Relaxed crystal structures

Sc4SbSe2 (Cmcm), relaxed in r2SCAN:
{"group": "Cmcm", "cell": {"a": 3.904, "b": 12.578, "c": 12.69}, "sites": [["Sc", "4a", 0, 0, 0], ["Sc", "4c", 0, 0.4341, 0.25], ["Sc", "8f", 0, 0.2675, 0.6245], ["Sb", "4c", 0, 0.1036, 0.25], ["Se", "8f", 0, 0.3645, 0.058]]}

ScTa28Sb4Se4 (P-42m), relaxed in r2SCAN:
{"group": "P-42m", "cell": {"a": 6.768, "c": 16.017}, "sites": [["Sc", "1a", 0, 0, 0], ["Sb", "4n", 0.2547, 0.2547, 0.1012], ["Se", "4n", 0.2462, 0.2462, 0.8722], ["Ta", "2g", 0, 0, 0.2024], ["Ta", "2h", 0.5, 0.5, 0.2001], ["Ta", "4m", 0, 0.5, 0.2008], ["Ta", "4n", 0.2503, 0.2503, 0.2986], ["Ta", "4n", 0.251, 0.251, 0.6976], ["Ta", "2g", 0, 0, 0.3985], ["Ta", "2h", 0.5, 0.5, 0.4004], ["Ta", "4m", 0, 0.5, 0.3992], ["Ta", "4n", 0.25, 0.25, 0.5008]]}

ScTa40Sb8Se8 (P4/mmm), relaxed in r2SCAN:
{"group": "P4/mmm", "cell": {"a": 9.632, "c": 13.086}, "sites": [["Sc", "1a", 0, 0, 0], ["Sb", "8s", 0.2512, 0, 0.141], ["Se", "8t", 0.2531, 0.5, 0.165], ["Ta", "2g", 0, 0, 0.2617], ["Ta", "2h", 0.5, 0.5, 0.2577], ["Ta", "4i", 0, 0.5, 0.2553], ["Ta", "8r", 0.2535, 0.2535, 0.2581], ["Ta", "8s", 0.2505, 0, 0.3771], ["Ta", "8t", 0.2492, 0.5, 0.3802], ["Ta", "1b", 0, 0, 0.5], ["Ta", "1d", 0.5, 0.5, 0.5], ["Ta", "2e", 0, 0.5, 0.5], ["Ta", "4k", 0.2497, 0.2497, 0.5]]}

Ta41Sb8Se8 (P4/mmm), relaxed in r2SCAN:
{"group": "P4/mmm", "cell": {"a": 9.627, "c": 12.884}, "sites": [["Ta", "1a", 0, 0, 0], ["Sb", "8s", 0.2491, 0, 0.1352], ["Se", "8t", 0.2536, 0.5, 0.1597], ["Ta", "2g", 0, 0, 0.2579], ["Ta", "2h", 0.5, 0.5, 0.2542], ["Ta", "4i", 0, 0.5, 0.2504], ["Ta", "8r", 0.2535, 0.2535, 0.2544], ["Ta", "8s", 0.2506, 0, 0.3751], ["Ta", "8t", 0.2489, 0.5, 0.3786], ["Ta", "1b", 0, 0, 0.5], ["Ta", "1d", 0.5, 0.5, 0.5], ["Ta", "2e", 0, 0.5, 0.5], ["Ta", "4k", 0.2499, 0.2499, 0.5]]}

ScTa40Sb8Se8 (C2), relaxed in r2SCAN:
{"group": "C2", "cell": {"a": 13.597, "b": 13.597, "c": 12.814, "beta": 94.3}, "sites": [["Sc", "2a", 0, 0, 0], ["Ta", "2b", 0, 0.216, 0.5], ["Ta", "2b", 0, 0.4657, 0.5], ["Ta", "2b", 0, 0.7153, 0.5], ["Ta", "2b", 0, 0.9655, 0.5], ["Ta", "4c", 0.0172, 0.9658, 0.7469], ["Ta", "4c", 0.0176, 0.4658, 0.7501], ["Ta", "4c", 0.0175, 0.7161, 0.7495], ["Ta", "4c", 0.0181, 0.2158, 0.75], ["Ta", "4c", 0.1156, 0.3408, 0.3738], ["Ta", "4c", 0.1165, 0.5907, 0.3774], ["Ta", "4c", 0.1168, 0.091, 0.3781], ["Ta", "4c", 0.1169, 0.8402, 0.3726], ["Ta", "4c", 0.1343, 0.0914, 0.6273], ["Ta", "4c", 0.1337, 0.3405, 0.6229], ["Ta", "4c", 0.1339, 0.5903, 0.6263], ["Ta", "4c", 0.1341, 0.8402, 0.6214], ["Ta", "4c", 0.2329, 0.4657, 0.2504], ["Ta", "4c", 0.2327, 0.7159, 0.2477], ["Ta", "4c", 0.2327, 0.9653, 0.25], ["Ta", "4c", 0.2335, 0.2169, 0.251], ["Ta", "4c", 0.2497, 0.4658, 0.5002], ["Ta", "4c", 0.25, 0.7156, 0.4994], ["Sb", "4c", 0.099, 0.3406, 0.1277], ["Sb", "4c", 0.0978, 0.8399, 0.1257], ["Sb", "4c", 0.1516, 0.5913, 0.8721], ["Sb", "4c", 0.1522, 0.0899, 0.8754], ["Se", "4c", 0.1005, 0.59, 0.1607], ["Se", "4c", 0.1031, 0.0924, 0.162], ["Se", "4c", 0.1482, 0.8412, 0.8385], ["Se", "4c", 0.1486, 0.341, 0.8402]]}

Ta41Sb8Se8 (C2), relaxed in r2SCAN:
{"group": "C2", "cell": {"a": 13.592, "b": 13.587, "c": 12.616, "beta": 94.96}, "sites": [["Ta", "2a", 0, 0, 0], ["Ta", "2b", 0, 0.2045, 0.5], ["Ta", "2b", 0, 0.4543, 0.5], ["Ta", "2b", 0, 0.704, 0.5], ["Ta", "2b", 0, 0.9539, 0.5], ["Ta", "4c", 0.0209, 0.9543, 0.754], ["Ta", "4c", 0.02, 0.4546, 0.7535], ["Ta", "4c", 0.0197, 0.7057, 0.7541], ["Ta", "4c", 0.021, 0.2044, 0.7548], ["Ta", "4c", 0.1143, 0.3295, 0.3719], ["Ta", "4c", 0.1154, 0.5796, 0.3755], ["Ta", "4c", 0.1148, 0.0791, 0.3767], ["Ta", "4c", 0.1152, 0.8292, 0.3692], ["Ta", "4c", 0.1355, 0.08, 0.6303], ["Ta", "4c", 0.1351, 0.3289, 0.6253], ["Ta", "4c", 0.1352, 0.5789, 0.6283], ["Ta", "4c", 0.1352, 0.8289, 0.6227], ["Ta", "4c", 0.2305, 0.4544, 0.2472], ["Ta", "4c", 0.2304, 0.7049, 0.243], ["Ta", "4c", 0.2302, 0.9534, 0.2461], ["Ta", "4c", 0.2309, 0.2054, 0.248], ["Ta", "4c", 0.2499, 0.4546, 0.5004], ["Ta", "4c", 0.2501, 0.7043, 0.4988], ["Sb", "4c", 0.0951, 0.3296, 0.1223], ["Sb", "4c", 0.0908, 0.8323, 0.1147], ["Sb", "4c", 0.1549, 0.5801, 0.8776], ["Sb", "4c", 0.1548, 0.077, 0.8854], ["Se", "4c", 0.0971, 0.5789, 0.1557], ["Se", "4c", 0.1013, 0.0824, 0.1584], ["Se", "4c", 0.1534, 0.8285, 0.8428], ["Se", "4c", 0.152, 0.3299, 0.846]]}

Ta41Sb6Se10 (C2), relaxed in r2SCAN:
{"group": "C2", "cell": {"a": 13.564, "b": 13.562, "c": 12.595, "beta": 95.1}, "sites": [["Ta", "2a", 0, 0, 0], ["Ta", "2b", 0, 0.204, 0.5], ["Ta", "2b", 0, 0.4541, 0.5], ["Ta", "2b", 0, 0.7036, 0.5], ["Ta", "2b", 0, 0.9537, 0.5], ["Ta", "4c", 0.0217, 0.9544, 0.7544], ["Ta", "4c", 0.0197, 0.4532, 0.7543], ["Ta", "4c", 0.0211, 0.7046, 0.7547], ["Ta", "4c", 0.0203, 0.2053, 0.7555], ["Ta", "4c", 0.1142, 0.3292, 0.3742], ["Ta", "4c", 0.115, 0.5794, 0.3748], ["Ta", "4c", 0.1145, 0.0786, 0.3764], ["Ta", "4c", 0.1146, 0.8288, 0.3687], ["Ta", "4c", 0.1358, 0.0794, 0.6303], ["Ta", "4c", 0.1357, 0.3285, 0.6268], ["Ta", "4c", 0.1354, 0.5788, 0.6284], ["Ta", "4c", 0.1352, 0.8287, 0.6231], ["Ta", "4c", 0.2288, 0.4528, 0.2473], ["Ta", "4c", 0.2306, 0.7037, 0.2422], ["Ta", "4c", 0.2303, 0.9536, 0.2459], ["Ta", "4c", 0.2292, 0.2065, 0.2481], ["Ta", "4c", 0.2498, 0.4541, 0.5008], ["Ta", "4c", 0.25, 0.704, 0.4984], ["Se", "4c", 0.0958, 0.3293, 0.1448], ["Sb", "4c", 0.0901, 0.8318, 0.1148], ["Sb", "4c", 0.1562, 0.58, 0.8781], ["Sb", "4c", 0.1558, 0.0764, 0.8856], ["Se", "4c", 0.0961, 0.5773, 0.1529], ["Se", "4c", 0.1012, 0.0831, 0.157], ["Se", "4c", 0.1552, 0.8283, 0.8454], ["Se", "4c", 0.1523, 0.3294, 0.8498]]}

Ta55Sb8Se10 (C2), relaxed in r2SCAN:
{"group": "I2", "cell": {"a": 10.157, "b": 10.166, "c": 28.457, "beta": 94.75}, "sites": [["Ta", "2a", 0, 0, 0], ["Sb", "4c", 0.1185, 0.7826, 0.053], ["Sb", "4c", 0.789, 0.1082, 0.0505], ["Sb", "4c", 0.1219, 0.4465, 0.0552], ["Sb", "4c", 0.4549, 0.4468, 0.0553], ["Se", "4c", 0.129, 0.1184, 0.0693], ["Se", "4c", 0.7878, 0.7779, 0.0673], ["Se", "4c", 0.7901, 0.4481, 0.0673], ["Se", "4c", 0.4591, 0.7822, 0.0665], ["Se", "4c", 0.4583, 0.1107, 0.0667], ["Ta", "4c", 0.9667, 0.946, 0.1088], ["Ta", "4c", 0.9659, 0.2805, 0.1088], ["Ta", "4c", 0.9631, 0.6142, 0.1094], ["Ta", "4c", 0.3026, 0.9475, 0.1095], ["Ta", "4c", 0.3032, 0.2775, 0.1097], ["Ta", "4c", 0.3028, 0.617, 0.1091], ["Ta", "4c", 0.6342, 0.9444, 0.1091], ["Ta", "4c", 0.6358, 0.2791, 0.108], ["Ta", "4c", 0.6346, 0.614, 0.1095], ["Ta", "4c", 0.147, 0.113, 0.1668], ["Ta", "4c", 0.1473, 0.4472, 0.1646], ["Ta", "4c", 0.1467, 0.7802, 0.1643], ["Ta", "4c", 0.4814, 0.1135, 0.1664], ["Ta", "4c", 0.4804, 0.4464, 0.165], ["Ta", "4c", 0.48, 0.78, 0.1664], ["Ta", "4c", 0.8134, 0.1133, 0.1636], ["Ta", "4c", 0.8135, 0.4458, 0.1664], ["Ta", "4c", 0.8131, 0.7791, 0.1665], ["Ta", "4c", 0.993, 0.9462, 0.2206], ["Ta", "4c", 0.993, 0.28, 0.2208], ["Ta", "4c", 0.9934, 0.6127, 0.221], ["Ta", "4c", 0.3267, 0.9466, 0.2216], ["Ta", "4c", 0.3269, 0.2803, 0.2216], ["Ta", "4c", 0.3268, 0.6129, 0.2212], ["Ta", "4c", 0.6602, 0.9465, 0.2214], ["Ta", "4c", 0.6606, 0.2798, 0.221], ["Ta", "4c", 0.6594, 0.6124, 0.2219]]}

Ta28Sb5Se4 (P-42m), relaxed in r2SCAN:
{"group": "P-42m", "cell": {"a": 6.774, "c": 16.615}, "sites": [["Sb", "1a", 0, 0, 0], ["Sb", "4n", 0.252, 0.252, 0.1145], ["Se", "4n", 0.2507, 0.2507, 0.8558], ["Ta", "2g", 0, 0, 0.2097], ["Ta", "2h", 0.5, 0.5, 0.2141], ["Ta", "4m", 0, 0.5, 0.2106], ["Ta", "4n", 0.25, 0.25, 0.3062], ["Ta", "4n", 0.2498, 0.2498, 0.6896], ["Ta", "2g", 0, 0, 0.4034], ["Ta", "2h", 0.5, 0.5, 0.4038], ["Ta", "4m", 0, 0.5, 0.4032], ["Ta", "4n", 0.2492, 0.2492, 0.5009]]}

Ta55Sb8Se10 (I4/mmm), relaxed in r2SCAN:
{"group": "I4/mmm", "cell": {"a": 3.381, "c": 249.954}, "sites": [["Ta", "2a", 0, 0, 0], ["Ta", "4e", 0.5, 0.5, 0.0065], ["Ta", "4e", 0, 0, 0.0128], ["Ta", "4e", 0.5, 0.5, 0.0194], ["Se", "4e", 0, 0, 0.0242], ["Sb", "4e", 0.5, 0.5, 0.036], ["Ta", "4e", 0, 0, 0.0423], ["Ta", "4e", 0.5, 0.5, 0.0484], ["Ta", "4e", 0, 0, 0.0548], ["Ta", "4e", 0.5, 0.5, 0.0614], ["Ta", "4e", 0, 0, 0.0677], ["Ta", "4e", 0.5, 0.5, 0.0743], ["Se", "4e", 0, 0, 0.0791], ["Sb", "4e", 0.5, 0.5, 0.0909], ["Ta", "4e", 0, 0, 0.0972], ["Ta", "4e", 0.5, 0.5, 0.1033], ["Ta", "4e", 0, 0, 0.1097], ["Ta", "4e", 0.5, 0.5, 0.1163], ["Ta", "4e", 0, 0, 0.1226], ["Ta", "4e", 0.5, 0.5, 0.1292], ["Se", "4e", 0, 0, 0.134], ["Sb", "4e", 0.5, 0.5, 0.1458], ["Ta", "4e", 0, 0, 0.1521], ["Ta", "4e", 0.5, 0.5, 0.1582], ["Ta", "4e", 0, 0, 0.1646], ["Ta", "4e", 0.5, 0.5, 0.1712], ["Ta", "4e", 0, 0, 0.1775], ["Ta", "4e", 0.5, 0.5, 0.1841], ["Se", "4e", 0, 0, 0.1889], ["Sb", "4e", 0.5, 0.5, 0.2007], ["Ta", "4e", 0, 0, 0.207], ["Ta", "4e", 0.5, 0.5, 0.2131], ["Ta", "4e", 0, 0, 0.2195], ["Ta", "4e", 0.5, 0.5, 0.2261], ["Ta", "4e", 0, 0, 0.2324], ["Ta", "4e", 0.5, 0.5, 0.2389], ["Se", "4e", 0, 0, 0.2438]]}

Ta55Sb8Se10 (C2), relaxed in r2SCAN:
{"group": "I2", "cell": {"a": 6.763, "b": 10.048, "c": 41.339, "beta": 91.48}, "sites": [["Ta", "2a", 0, 0, 0], ["Sb", "4c", 0.3384, 0.1003, 0.0339], ["Se", "4c", 0.8291, 0.1145, 0.0462], ["Se", "4c", 0.8584, 0.7889, 0.0369], ["Se", "4c", 0.3504, 0.7679, 0.0442], ["Se", "4c", 0.8398, 0.4439, 0.0416], ["Se", "4c", 0.3336, 0.4444, 0.0425], ["Ta", "4c", 0.0951, 0.9365, 0.0728], ["Ta", "4c", 0.094, 0.2759, 0.072], ["Ta", "4c", 0.0893, 0.6098, 0.0726], ["Ta", "4c", 0.599, 0.9337, 0.0734], ["Ta", "4c", 0.5871, 0.2797, 0.0716], ["Ta", "4c", 0.6, 0.6044, 0.0728], ["Ta", "4c", 0.358, 0.1099, 0.1103], ["Ta", "4c", 0.3512, 0.4416, 0.1116], ["Ta", "4c", 0.356, 0.7712, 0.1125], ["Ta", "4c", 0.8516, 0.1046, 0.1123], ["Ta", "4c", 0.8514, 0.4397, 0.1115], ["Ta", "4c", 0.8493, 0.7727, 0.1113], ["Sb", "4c", 0.113, 0.9425, 0.1521], ["Ta", "4c", 0.1061, 0.2715, 0.1492], ["Ta", "4c", 0.1026, 0.6071, 0.1495], ["Ta", "4c", 0.6072, 0.9405, 0.1514], ["Ta", "4c", 0.6125, 0.2724, 0.1501], ["Ta", "4c", 0.6117, 0.608, 0.1505], ["Ta", "4c", 0.3676, 0.1165, 0.1902], ["Sb", "4c", 0.3583, 0.4393, 0.1898], ["Ta", "4c", 0.3652, 0.769, 0.1901], ["Ta", "4c", 0.8647, 0.1155, 0.191], ["Ta", "4c", 0.8692, 0.44, 0.191], ["Ta", "4c", 0.8636, 0.7658, 0.1911], ["Ta", "4c", 0.1268, 0.941, 0.2295], ["Ta", "4c", 0.1226, 0.2635, 0.2303], ["Ta", "4c", 0.1222, 0.618, 0.2298], ["Sb", "4c", 0.6143, 0.9415, 0.2298], ["Ta", "4c", 0.6221, 0.2752, 0.2305], ["Ta", "4c", 0.6211, 0.6053, 0.2302]]}

Ta7Sb (Im-3m), relaxed in r2SCAN:
{"group": "Im-3m", "cell": {"a": 6.629}, "sites": [["Sb", "2a", 0, 0, 0], ["Ta", "6b", 0, 0.5, 0.5], ["Ta", "8c", 0.25, 0.25, 0.25]]}
